Relaxed structures from a DFT study of CH2CCHCCH adsorbed on Al-terminated RuAl(100)

They can include metastable forms and reference structures, such as a clean host or a free molecule. Learned potentials proposed many of the starting structures, and made any amorphous part.

A slab (Al48C5H4Ru36), relaxed in rev-vdW-DF2 with the first 48 atoms held:
93
Lattice="10.7907 0 0 -4.1503 9.9606 0 0 0 25" pbc="T T F"
Al 0 0 6
Al 4.15 0.83 6
Al 8.3 1.66 6
Al 1.66 2.49 6
Al 5.81 3.32 6
Al -0.83 4.15 6
Al 3.32 4.98 6
Al 7.471 5.81 6
Al 0.83 6.64 6
Al 4.98 7.471 6
Al -1.66 8.3 6
Al 2.49 9.131 6
Ru 2.075 0.415 7.496
Ru 6.225 1.245 7.496
Ru -0.415 2.075 7.496
Ru 3.735 2.905 7.496
Ru 7.886 3.735 7.496
Ru 1.245 4.565 7.496
Ru 5.395 5.395 7.496
Ru -1.245 6.225 7.496
Ru 2.905 7.056 7.496
Ru 7.055 7.886 7.496
Ru 0.415 8.716 7.496
Ru 4.565 9.546 7.496
Al 0 0 8.993
Al 4.15 0.83 8.993
Al 8.3 1.66 8.993
Al 1.66 2.49 8.993
Al 5.81 3.32 8.993
Al -0.83 4.15 8.993
Al 3.32 4.98 8.993
Al 7.471 5.81 8.993
Al 0.83 6.64 8.993
Al 4.98 7.471 8.993
Al -1.66 8.3 8.993
Al 2.49 9.131 8.993
Ru 2.075 0.415 10.489
Ru 6.225 1.245 10.489
Ru -0.415 2.075 10.489
Ru 3.735 2.905 10.489
Ru 7.886 3.735 10.489
Ru 1.245 4.565 10.489
Ru 5.395 5.395 10.489
Ru -1.245 6.225 10.489
Ru 2.905 7.056 10.489
Ru 7.055 7.886 10.489
Ru 0.415 8.716 10.489
Ru 4.565 9.546 10.489
Al 7.452 5.808 11.941
Al -1.655 8.32 11.948
Al -0.004 0.015 11.96
Al 4.153 0.834 11.999
Al 8.29 1.662 11.962
Al 1.673 2.5 11.977
Al 5.808 3.315 11.968
Al -0.797 4.146 11.972
Al 3.32 4.959 11.978
Al 0.848 6.632 11.987
Al 4.96 7.47 11.96
Al 2.477 9.124 11.971
Ru -1.259 6.238 13.413
Ru 2.087 0.404 13.497
Ru 6.215 1.242 13.523
Ru -0.451 2.111 13.532
Ru 7.939 3.762 13.518
Ru 5.404 5.395 13.507
Ru 2.865 7.049 13.545
Ru 7.039 7.891 13.501
Ru 4.561 9.548 13.506
Ru 1.309 4.53 13.589
Ru 0.408 8.688 13.58
Ru 3.731 2.899 13.692
Al 0 0.015 14.761
Al 8.278 1.658 14.786
Al 1.548 2.349 14.813
Al 5.919 3.352 14.752
Al 3.411 5.089 14.848
Al 7.486 5.836 14.757
Al 4.96 7.476 14.773
Al -1.691 8.286 14.765
Al 2.496 9.131 14.791
Al -0.836 4.274 14.949
Al 4.138 0.728 14.961
Al 0.711 6.62 14.966
C 1.429 4.422 15.74
C 3.502 2.913 15.828
C 0.39 5.164 16.391
C 2.419 3.638 16.466
H 5.316 1.95 16.65
C 4.213 1.955 16.675
H 0.359 5.154 17.494
H 2.338 3.601 17.563
H 3.836 1.826 17.7

A slab (Al48C5H4Ru36), relaxed in rev-vdW-DF2 with the first 48 atoms held:
93
Lattice="10.7907 0 0 -4.1503 9.9606 0 0 0 25" pbc="T T F"
Al 0 0 6
Al 4.15 0.83 6
Al 8.3 1.66 6
Al 1.66 2.49 6
Al 5.81 3.32 6
Al -0.83 4.15 6
Al 3.32 4.98 6
Al 7.471 5.81 6
Al 0.83 6.64 6
Al 4.98 7.471 6
Al -1.66 8.3 6
Al 2.49 9.131 6
Ru 2.075 0.415 7.496
Ru 6.225 1.245 7.496
Ru -0.415 2.075 7.496
Ru 3.735 2.905 7.496
Ru 7.886 3.735 7.496
Ru 1.245 4.565 7.496
Ru 5.395 5.395 7.496
Ru -1.245 6.225 7.496
Ru 2.905 7.056 7.496
Ru 7.055 7.886 7.496
Ru 0.415 8.716 7.496
Ru 4.565 9.546 7.496
Al 0 0 8.993
Al 4.15 0.83 8.993
Al 8.3 1.66 8.993
Al 1.66 2.49 8.993
Al 5.81 3.32 8.993
Al -0.83 4.15 8.993
Al 3.32 4.98 8.993
Al 7.471 5.81 8.993
Al 0.83 6.64 8.993
Al 4.98 7.471 8.993
Al -1.66 8.3 8.993
Al 2.49 9.131 8.993
Ru 2.075 0.415 10.489
Ru 6.225 1.245 10.489
Ru -0.415 2.075 10.489
Ru 3.735 2.905 10.489
Ru 7.886 3.735 10.489
Ru 1.245 4.565 10.489
Ru 5.395 5.395 10.489
Ru -1.245 6.225 10.489
Ru 2.905 7.056 10.489
Ru 7.055 7.886 10.489
Ru 0.415 8.716 10.489
Ru 4.565 9.546 10.489
Al 8.295 1.64 11.948
Al -0.811 4.153 11.941
Al 4.163 0.836 11.971
Al 1.68 2.49 11.96
Al 5.793 3.329 11.987
Al 3.32 5.002 11.978
Al 7.438 5.815 11.972
Al 0.833 6.646 11.968
Al 4.967 7.461 11.977
Al -1.649 8.299 11.962
Al 2.487 9.126 11.999
Al 6.645 9.945 11.96
Ru 7.9 3.722 13.413
Ru 2.08 0.412 13.506
Ru -0.398 2.07 13.501
Ru 3.775 2.912 13.545
Ru 1.237 4.566 13.507
Ru -1.298 6.198 13.518
Ru 7.092 7.849 13.532
Ru 0.426 8.719 13.523
Ru 4.553 9.556 13.497
Ru 6.233 1.272 13.579
Ru 5.332 5.43 13.589
Ru 2.911 7.061 13.693
Al 4.145 0.829 14.791
Al 8.331 1.675 14.765
Al 1.681 2.485 14.773
Al -0.846 4.125 14.757
Al 3.23 4.872 14.849
Al 0.722 6.609 14.752
Al 5.093 7.612 14.813
Al -1.637 8.303 14.786
Al 6.641 9.945 14.761
Al 7.477 5.686 14.948
Al 5.93 3.34 14.966
Al 2.502 9.233 14.963
C 5.215 5.536 15.74
C 3.143 7.048 15.828
C 6.253 4.793 16.391
C 4.225 6.321 16.466
H 1.332 8.004 16.663
C 2.436 8.01 16.675
H 6.283 4.803 17.494
H 4.307 6.358 17.563
H 2.819 8.141 17.698
